Relaxed surfaces of Fe3Co4Ge2 (P-3m1)

Miller indices refer to the conventional cell with roughly a = 4.0 Å, c = 7.5 Å. A slab's termination, or an adsorbate's site, needn't be the most stable one. Unless it was free, the lattice is the bulk crystal's, which may come from another functional.

A (01-13) slab (20 Co, 15 Fe and 10 Ge atoms, net moment 67.9 μB), relaxed in RPBE:
45
Lattice="4.0707 0 0 -2.0354 13.0039 0 0 0 22.3972" pbc="T T F"
Ge 2.035 4.435 6.89
Ge 2.035 10.143 6.926
Fe 2.035 1.622 7.105
Fe 2.035 7.255 7.096
Fe -2.035 13.002 7.137
Co 0 2.992 7.193
Co 0 5.791 7.19
Co 0 8.733 7.213
Co 0 11.57 7.22
Ge 2.035 0.02 9.134
Co 0 1.456 9.141
Fe 2.035 2.935 9.141
Co 2.035 5.8 9.132
Ge 0 7.247 9.134
Co 2.035 8.707 9.123
Fe 0 4.381 9.17
Fe 0 10.128 9.159
Co 2.035 11.561 9.172
Fe 0 0 11.199
Co 2.035 1.429 11.182
Ge 0 2.893 11.207
Co 2.035 4.342 11.207
Fe 0 5.777 11.236
Fe 2.035 7.227 11.161
Co 0 8.662 11.191
Ge 2.035 10.111 11.19
Co 0 11.574 11.216
Co 0 1.443 13.226
Fe 2.035 2.876 13.238
Fe 2.035 8.623 13.227
Co 0 4.297 13.274
Ge 2.035 5.757 13.264
Co 0 7.204 13.265
Fe 0 10.069 13.256
Co 2.035 11.548 13.256
Ge 0 12.984 13.263
Co 2.035 1.434 15.177
Co 2.035 4.271 15.184
Co 2.035 7.213 15.207
Co 2.035 10.012 15.204
Fe 0 0.001 15.26
Fe 0 5.749 15.301
Fe 0 11.382 15.292
Ge 0 2.861 15.471
Ge 0 8.569 15.507

A (01-13) slab with H added as an adsorbate (40 Co, 30 Fe, 20 Ge and 1 H atoms, net moment 135.9 μB), relaxed in RPBE with the first 54 atoms held:
91
Lattice="8.1415 0 0 -2.0354 13.0039 0 0 0 22.3972" pbc="T T F"
Ge 2.035 4.435 5.64
Ge 6.106 4.435 5.64
Ge 2.035 10.143 5.676
Ge 6.106 10.143 5.676
Fe 2.035 7.255 5.846
Fe 6.106 7.255 5.846
Fe 2.035 1.622 5.855
Fe 6.106 1.622 5.855
Co 0 2.992 5.943
Co 4.071 2.992 5.943
Co 0 5.791 5.94
Co 4.071 5.791 5.94
Fe -2.035 13.002 5.887
Fe 2.035 13.002 5.887
Co 0 8.733 5.963
Co 4.071 8.733 5.963
Co 0 11.57 5.97
Co 4.071 11.57 5.97
Ge 2.035 0.02 7.884
Ge 6.106 0.02 7.884
Co 0 1.456 7.891
Co 4.071 1.456 7.891
Fe 2.035 2.935 7.891
Fe 6.106 2.935 7.891
Fe 0 4.381 7.92
Fe 4.071 4.381 7.92
Co 2.035 5.8 7.882
Co 6.106 5.8 7.882
Ge 0 7.247 7.884
Ge 4.071 7.247 7.884
Co 2.035 8.707 7.873
Co 6.106 8.707 7.873
Fe 0 10.128 7.909
Fe 4.071 10.128 7.909
Co 2.035 11.561 7.922
Co 6.106 11.561 7.922
Fe 0 0 9.949
Fe 4.071 0 9.949
Co 2.035 1.429 9.932
Co 6.106 1.429 9.932
Fe 2.035 7.227 9.911
Fe 6.106 7.227 9.911
Co 0 8.662 9.941
Co 4.071 8.662 9.941
Ge 2.035 10.111 9.94
Ge 6.106 10.111 9.94
Ge 0 2.893 9.957
Ge 4.071 2.893 9.957
Co 2.035 4.342 9.957
Co 6.106 4.342 9.957
Fe 0 5.777 9.986
Fe 4.071 5.777 9.986
Co 0 11.574 9.966
Co 4.071 11.574 9.966
Co 0.002 1.441 11.977
Co 4.069 1.439 11.977
Fe 2.035 2.88 11.991
Fe 6.106 2.874 11.986
Co 0 4.301 12.031
Co 4.069 4.301 12.031
Ge 2.034 5.756 11.985
Ge 6.105 5.757 12.012
Co 0.002 7.196 12.025
Co 4.069 7.195 12.025
Fe 2.036 8.618 11.982
Fe 6.106 8.62 11.976
Fe -0.002 10.069 12.004
Fe 4.072 10.069 12.005
Co 2.035 11.546 12.01
Co 6.105 11.547 12.008
Ge -0.001 12.985 12.017
Ge 4.071 12.985 12.015
Co 2.036 1.445 13.932
Co 6.107 1.437 13.93
Co 2.035 4.296 13.941
Co 6.106 4.28 13.929
Fe 0.002 0 14.015
Fe 4.071 0.003 14.015
Co 2.036 7.179 13.965
Co 6.108 7.203 13.953
Co 2.036 9.999 13.958
Co 6.107 10.009 13.957
Fe 0 11.38 14.037
Fe 4.072 11.38 14.038
Fe -0.009 5.744 14.094
Fe 4.08 5.744 14.094
Ge 0.001 2.869 14.214
Ge 4.071 2.868 14.216
Ge 0.003 8.563 14.243
Ge 4.069 8.562 14.242
H 2.039 5.736 14.922

A (01-13) slab with H added as an adsorbate (40 Co, 30 Fe, 20 Ge and 1 H atoms, net moment 135.9 μB), relaxed in RPBE with the first 54 atoms held:
91
Lattice="8.1415 0 0 -2.0354 13.0039 0 0 0 22.3972" pbc="T T F"
Ge 2.035 4.435 5.64
Ge 6.106 4.435 5.64
Ge 2.035 10.143 5.676
Ge 6.106 10.143 5.676
Fe 2.035 7.255 5.846
Fe 6.106 7.255 5.846
Fe 2.035 1.622 5.855
Fe 6.106 1.622 5.855
Co 0 2.992 5.943
Co 4.071 2.992 5.943
Co 0 5.791 5.94
Co 4.071 5.791 5.94
Fe -2.035 13.002 5.887
Fe 2.035 13.002 5.887
Co 0 8.733 5.963
Co 4.071 8.733 5.963
Co 0 11.57 5.97
Co 4.071 11.57 5.97
Ge 2.035 0.02 7.884
Ge 6.106 0.02 7.884
Co 0 1.456 7.891
Co 4.071 1.456 7.891
Fe 2.035 2.935 7.891
Fe 6.106 2.935 7.891
Fe 0 4.381 7.92
Fe 4.071 4.381 7.92
Co 2.035 5.8 7.882
Co 6.106 5.8 7.882
Ge 0 7.247 7.884
Ge 4.071 7.247 7.884
Co 2.035 8.707 7.873
Co 6.106 8.707 7.873
Fe 0 10.128 7.909
Fe 4.071 10.128 7.909
Co 2.035 11.561 7.922
Co 6.106 11.561 7.922
Fe 0 0 9.949
Fe 4.071 0 9.949
Co 2.035 1.429 9.932
Co 6.106 1.429 9.932
Fe 2.035 7.227 9.911
Fe 6.106 7.227 9.911
Co 0 8.662 9.941
Co 4.071 8.662 9.941
Ge 2.035 10.111 9.94
Ge 6.106 10.111 9.94
Ge 0 2.893 9.957
Ge 4.071 2.893 9.957
Co 2.035 4.342 9.957
Co 6.106 4.342 9.957
Fe 0 5.777 9.986
Fe 4.071 5.777 9.986
Co 0 11.574 9.966
Co 4.071 11.574 9.966
Co 0.002 1.441 11.975
Co 4.069 1.439 11.977
Fe 2.036 2.883 11.997
Fe 6.105 2.871 11.983
Co -0.002 4.301 12.027
Co 4.067 4.299 12.03
Ge 2.035 5.757 11.984
Ge 6.108 5.755 12.013
Co -0.001 7.195 12.021
Co 4.069 7.197 12.023
Fe 2.036 8.614 11.986
Fe 6.106 8.622 11.973
Fe -0.002 10.069 12.002
Fe 4.07 10.069 12.005
Co 2.033 11.545 12.01
Co 6.104 11.547 12.007
Ge -0.002 12.987 12.015
Ge 4.07 12.984 12.015
Co 2.032 1.439 13.933
Co 6.1 1.437 13.931
Co 2.038 4.309 13.944
Co 6.111 4.268 13.926
Co 6.111 7.213 13.949
Fe 4.07 0.002 14.014
Fe 8.14 -0.001 14.015
Co 2.037 7.167 13.97
Co 2.033 10.006 13.961
Co 6.102 10.009 13.955
Fe -0.003 11.384 14.035
Fe 4.073 11.38 14.038
Fe -0.011 5.744 14.099
Fe 4.105 5.744 14.076
Ge 0.004 2.866 14.206
Ge 4.065 2.869 14.216
Ge 0.006 8.566 14.232
Ge 4.063 8.559 14.243
H 1.734 5.734 14.927

A (01-13) slab with H added as an adsorbate (40 Co, 30 Fe, 20 Ge and 1 H atoms, net moment 135.7 μB), relaxed in RPBE with the first 54 atoms held:
91
Lattice="8.1415 0 0 -2.0354 13.0039 0 0 0 22.3972" pbc="T T F"
Ge 2.035 4.435 5.64
Ge 6.106 4.435 5.64
Ge 2.035 10.143 5.676
Ge 6.106 10.143 5.676
Fe 2.035 7.255 5.846
Fe 6.106 7.255 5.846
Fe 2.035 1.622 5.855
Fe 6.106 1.622 5.855
Co 0 2.992 5.943
Co 4.071 2.992 5.943
Co 0 5.791 5.94
Co 4.071 5.791 5.94
Fe -2.035 13.002 5.887
Fe 2.035 13.002 5.887
Co 0 8.733 5.963
Co 4.071 8.733 5.963
Co 0 11.57 5.97
Co 4.071 11.57 5.97
Ge 2.035 0.02 7.884
Ge 6.106 0.02 7.884
Co 0 1.456 7.891
Co 4.071 1.456 7.891
Fe 2.035 2.935 7.891
Fe 6.106 2.935 7.891
Fe 0 4.381 7.92
Fe 4.071 4.381 7.92
Co 2.035 5.8 7.882
Co 6.106 5.8 7.882
Ge 0 7.247 7.884
Ge 4.071 7.247 7.884
Co 2.035 8.707 7.873
Co 6.106 8.707 7.873
Fe 0 10.128 7.909
Fe 4.071 10.128 7.909
Co 2.035 11.561 7.922
Co 6.106 11.561 7.922
Fe 0 0 9.949
Fe 4.071 0 9.949
Co 2.035 1.429 9.932
Co 6.106 1.429 9.932
Fe 2.035 7.227 9.911
Fe 6.106 7.227 9.911
Co 0 8.662 9.941
Co 4.071 8.662 9.941
Ge 2.035 10.111 9.94
Ge 6.106 10.111 9.94
Ge 0 2.893 9.957
Ge 4.071 2.893 9.957
Co 2.035 4.342 9.957
Co 6.106 4.342 9.957
Fe 0 5.777 9.986
Fe 4.071 5.777 9.986
Co 0 11.574 9.966
Co 4.071 11.574 9.966
Co -0.005 1.438 11.975
Co 4.068 1.438 11.978
Fe 2.033 2.86 12.005
Fe 6.103 2.877 11.985
Co 0 4.296 12.023
Co 4.064 4.294 12.026
Ge 2.034 5.753 12.015
Ge 6.102 5.756 12.015
Co -0.001 7.204 12.015
Co 4.068 7.206 12.013
Fe 2.031 8.625 11.979
Fe 6.11 8.624 11.978
Fe 0.001 10.085 12.015
Fe 4.07 10.066 12.002
Co 2.034 11.548 12.009
Co 6.099 11.548 12.004
Ge -0.004 12.989 11.981
Ge 4.074 12.984 12.018
Co 2.04 1.38 13.947
Co 6.104 1.445 13.921
Co 2.026 4.266 13.94
Co 6.095 4.265 13.935
Fe -0.008 5.752 14.048
Fe 4.068 5.752 14.047
Co 2.026 7.209 13.955
Co 6.103 7.216 13.955
Co 2.027 10.012 13.959
Co 6.096 10.008 13.952
Fe 4.073 11.375 14.035
Fe 2.07 12.989 14.022
Fe 6.098 12.98 14.049
Fe -0.017 11.418 14.053
Ge 0.003 2.847 14.197
Ge 4.057 2.847 14.214
Ge -0.004 8.586 14.251
Ge 4.061 8.568 14.252
H -0.395 12.988 14.934

A (01-13) slab with N added as an adsorbate (40 Co, 30 Fe, 20 Ge and 1 N atoms, net moment 134.4 μB), relaxed in RPBE with the first 54 atoms held:
91
Lattice="8.1415 0 0 -2.0354 13.0039 0 0 0 22.3972" pbc="T T F"
Ge 2.035 4.435 5.64
Ge 6.106 4.435 5.64
Ge 2.035 10.143 5.676
Ge 6.106 10.143 5.676
Fe 2.035 7.255 5.846
Fe 6.106 7.255 5.846
Fe 2.035 1.622 5.855
Fe 6.106 1.622 5.855
Co 0 2.992 5.943
Co 4.071 2.992 5.943
Co 0 5.791 5.94
Co 4.071 5.791 5.94
Fe -2.035 13.002 5.887
Fe 2.035 13.002 5.887
Co 0 8.733 5.963
Co 4.071 8.733 5.963
Co 0 11.57 5.97
Co 4.071 11.57 5.97
Ge 2.035 0.02 7.884
Ge 6.106 0.02 7.884
Co 0 1.456 7.891
Co 4.071 1.456 7.891
Fe 2.035 2.935 7.891
Fe 6.106 2.935 7.891
Fe 0 4.381 7.92
Fe 4.071 4.381 7.92
Co 2.035 5.8 7.882
Co 6.106 5.8 7.882
Ge 0 7.247 7.884
Ge 4.071 7.247 7.884
Co 2.035 8.707 7.873
Co 6.106 8.707 7.873
Fe 0 10.128 7.909
Fe 4.071 10.128 7.909
Co 2.035 11.561 7.922
Co 6.106 11.561 7.922
Fe 0 0 9.949
Fe 4.071 0 9.949
Co 2.035 1.429 9.932
Co 6.106 1.429 9.932
Fe 2.035 7.227 9.911
Fe 6.106 7.227 9.911
Co 0 8.662 9.941
Co 4.071 8.662 9.941
Ge 2.035 10.111 9.94
Ge 6.106 10.111 9.94
Ge 0 2.893 9.957
Ge 4.071 2.893 9.957
Co 2.035 4.342 9.957
Co 6.106 4.342 9.957
Fe 0 5.777 9.986
Fe 4.071 5.777 9.986
Co 0 11.574 9.966
Co 4.071 11.574 9.966
Co 0 1.439 11.979
Co 4.072 1.461 11.963
Fe 2.027 2.877 11.977
Fe 6.115 2.878 11.976
Co -0.001 4.3 12.017
Co 4.072 4.301 12.017
Ge 2.037 5.746 11.997
Ge 6.106 5.75 12.008
Co -0.006 7.194 12.008
Co 4.079 7.195 12.008
Fe 2.036 8.594 11.971
Fe 6.107 8.639 11.996
Fe 0.005 10.08 12.034
Fe 4.067 10.079 12.034
Co 2.035 11.541 11.974
Co 6.106 11.551 12.025
Ge 0.006 12.989 12.02
Ge 4.064 12.989 12.021
Co 2.022 1.47 13.919
Co 6.122 1.471 13.92
Co 2.034 4.276 13.926
Co 6.111 4.266 13.93
Co 2.038 7.147 13.941
Fe -0.002 5.73 14.049
Co 6.107 7.187 13.956
Co 2.036 9.815 14.025
Co 6.108 10.055 13.979
Fe 6.107 12.975 14.024
Fe 4.073 0.195 14.06
Fe 4.076 5.729 14.051
Fe 0.103 11.434 14.088
Fe 3.97 11.431 14.089
Ge 0.004 2.88 14.228
Ge 4.07 2.889 14.211
Ge -0.017 8.526 14.221
Ge 4.091 8.527 14.224
N 2.036 11.496 14.686

A (01-13) slab with N added as an adsorbate (40 Co, 30 Fe, 20 Ge and 1 N atoms, net moment 134.2 μB), relaxed in RPBE with the first 54 atoms held:
91
Lattice="8.1415 0 0 -2.0354 13.0039 0 0 0 22.3972" pbc="T T F"
Ge 2.035 4.435 5.64
Ge 6.106 4.435 5.64
Ge 2.035 10.143 5.676
Ge 6.106 10.143 5.676
Fe 2.035 7.255 5.846
Fe 6.106 7.255 5.846
Fe 2.035 1.622 5.855
Fe 6.106 1.622 5.855
Co 0 2.992 5.943
Co 4.071 2.992 5.943
Co 0 5.791 5.94
Co 4.071 5.791 5.94
Fe -2.035 13.002 5.887
Fe 2.035 13.002 5.887
Co 0 8.733 5.963
Co 4.071 8.733 5.963
Co 0 11.57 5.97
Co 4.071 11.57 5.97
Ge 2.035 0.02 7.884
Ge 6.106 0.02 7.884
Co 0 1.456 7.891
Co 4.071 1.456 7.891
Fe 2.035 2.935 7.891
Fe 6.106 2.935 7.891
Fe 0 4.381 7.92
Fe 4.071 4.381 7.92
Co 2.035 5.8 7.882
Co 6.106 5.8 7.882
Ge 0 7.247 7.884
Ge 4.071 7.247 7.884
Co 2.035 8.707 7.873
Co 6.106 8.707 7.873
Fe 0 10.128 7.909
Fe 4.071 10.128 7.909
Co 2.035 11.561 7.922
Co 6.106 11.561 7.922
Fe 0 0 9.949
Fe 4.071 0 9.949
Co 2.035 1.429 9.932
Co 6.106 1.429 9.932
Fe 2.035 7.227 9.911
Fe 6.106 7.227 9.911
Co 0 8.662 9.941
Co 4.071 8.662 9.941
Ge 2.035 10.111 9.94
Ge 6.106 10.111 9.94
Ge 0 2.893 9.957
Ge 4.071 2.893 9.957
Co 2.035 4.342 9.957
Co 6.106 4.342 9.957
Fe 0 5.777 9.986
Fe 4.071 5.777 9.986
Co 0 11.574 9.966
Co 4.071 11.574 9.966
Ge 2.033 0.019 11.96
Co 0.012 1.42 12.012
Co 4.055 1.42 12.012
Fe 2.034 2.897 11.979
Fe 6.104 2.855 12.002
Co -0.009 4.293 12.017
Co 4.073 4.295 12.016
Ge 2.031 5.767 11.996
Ge 6.104 5.758 12.008
Co -0.004 7.202 12.01
Co 4.071 7.201 12.01
Fe 2.043 8.624 11.969
Fe 6.096 8.623 11.969
Fe -0.002 10.045 11.997
Fe 4.069 10.084 12.009
Co 1.997 11.558 12.042
Co 6.14 11.559 12.042
Ge 4.068 12.972 12.031
Co 6.102 1.385 13.946
Co 2.031 4.323 13.918
Co 6.103 4.279 13.93
Co 2.036 7.2 13.948
Co 6.099 7.213 13.95
Co 2.032 1.572 14.005
Fe -0.009 5.757 14.047
Fe 4.072 5.754 14.047
Co 2.05 9.972 13.955
Co 6.085 9.971 13.956
Fe -0.005 11.215 14.121
Fe 4.068 11.4 14.06
Fe -1.964 12.939 14.117
Fe 1.958 12.939 14.116
Ge -0.016 2.891 14.193
Ge 4.079 2.893 14.193
Ge 0.001 8.539 14.258
Ge 4.064 8.547 14.264
N -0.001 12.925 14.731

A (01-13) slab (40 Co, 30 Fe and 20 Ge atoms, net moment 136.2 μB), relaxed in RPBE with the first 54 atoms held:
90
Lattice="8.1415 0 0 -2.0354 13.0039 0 0 0 22.3972" pbc="T T F"
Ge 2.035 4.435 5.64
Ge 6.106 4.435 5.64
Ge 2.035 10.143 5.676
Ge 6.106 10.143 5.676
Fe 2.035 7.255 5.846
Fe 6.106 7.255 5.846
Fe 2.035 1.622 5.855
Fe 6.106 1.622 5.855
Co 0 2.992 5.943
Co 4.071 2.992 5.943
Co 0 5.791 5.94
Co 4.071 5.791 5.94
Fe -2.035 13.002 5.887
Fe 2.035 13.002 5.887
Co 0 8.733 5.963
Co 4.071 8.733 5.963
Co 0 11.57 5.97
Co 4.071 11.57 5.97
Ge 2.035 0.02 7.884
Ge 6.106 0.02 7.884
Co 0 1.456 7.891
Co 4.071 1.456 7.891
Fe 2.035 2.935 7.891
Fe 6.106 2.935 7.891
Fe 0 4.381 7.92
Fe 4.071 4.381 7.92
Co 2.035 5.8 7.882
Co 6.106 5.8 7.882
Ge 0 7.247 7.884
Ge 4.071 7.247 7.884
Co 2.035 8.707 7.873
Co 6.106 8.707 7.873
Fe 0 10.128 7.909
Fe 4.071 10.128 7.909
Co 2.035 11.561 7.922
Co 6.106 11.561 7.922
Fe 0 0 9.949
Fe 4.071 0 9.949
Co 2.035 1.429 9.932
Co 6.106 1.429 9.932
Fe 2.035 7.227 9.911
Fe 6.106 7.227 9.911
Co 0 8.662 9.941
Co 4.071 8.662 9.941
Ge 2.035 10.111 9.94
Ge 6.106 10.111 9.94
Ge 0 2.893 9.957
Ge 4.071 2.893 9.957
Co 2.035 4.342 9.957
Co 6.106 4.342 9.957
Fe 0 5.777 9.986
Fe 4.071 5.777 9.986
Co 0 11.574 9.966
Co 4.071 11.574 9.966
Co 0.001 1.439 11.977
Co 4.072 1.439 11.977
Fe 2.036 2.873 11.988
Fe 6.107 2.873 11.988
Co -0.001 4.296 12.026
Co 4.07 4.296 12.026
Ge 2.035 5.755 12.014
Ge 6.106 5.756 12.014
Co 0.001 7.204 12.015
Co 4.071 7.204 12.015
Fe 2.036 8.622 11.976
Fe 6.107 8.622 11.976
Fe 0 10.07 12.007
Fe 4.071 10.07 12.007
Co 2.035 11.547 12.008
Co 6.106 11.547 12.007
Ge 0 12.983 12.015
Ge 4.071 12.983 12.015
Co 2.038 1.432 13.932
Co 6.108 1.433 13.932
Co 2.036 4.268 13.934
Co 6.107 4.268 13.934
Fe 0.002 0.002 14.013
Fe 4.073 0.003 14.013
Fe 0.002 5.747 14.049
Fe 4.072 5.746 14.049
Co 2.038 7.214 13.955
Co 6.108 7.213 13.955
Co 2.037 10.01 13.953
Co 6.108 10.01 13.954
Fe 0.002 11.379 14.045
Fe 4.072 11.379 14.045
Ge 0.002 2.86 14.222
Ge 4.072 2.86 14.222
Ge 0.002 8.569 14.256
Ge 4.073 8.569 14.256
